Relaxed point defects in LaCuGaGe2 (I4mm)

Each is one defect in a periodic cell, named by the atoms that it adds and removes. Nearby atoms may have rearranged, and its site needn't be the most stable one. Unless it was free, the lattice is the bulk crystal's, which may come from another functional.

One interstitial H atom (Cu2Ga2Ge4HLa2), relaxed in LDA with the lattice free:
11
Lattice="4.395 4.4939 -0.0403 -8.7811 -9.0809 9.6692 15.3503 11.3928 -14.4793" pbc="T T T"
Cu 15.295 11.327 -11.045
H 10.893 8.052 -9.931
La 13.085 9.034 -9.66
Ge 10.934 9.019 -7.254
Cu 8.725 4.543 -6.18
Ge 6.502 4.544 -2.487
Ge 4.322 2.172 -2.406
La 4.345 4.431 -0.005
Ga 2.166 2.163 0.982
Ge -0.071 -2.31 2.461
Ga -4.478 -4.69 5.902
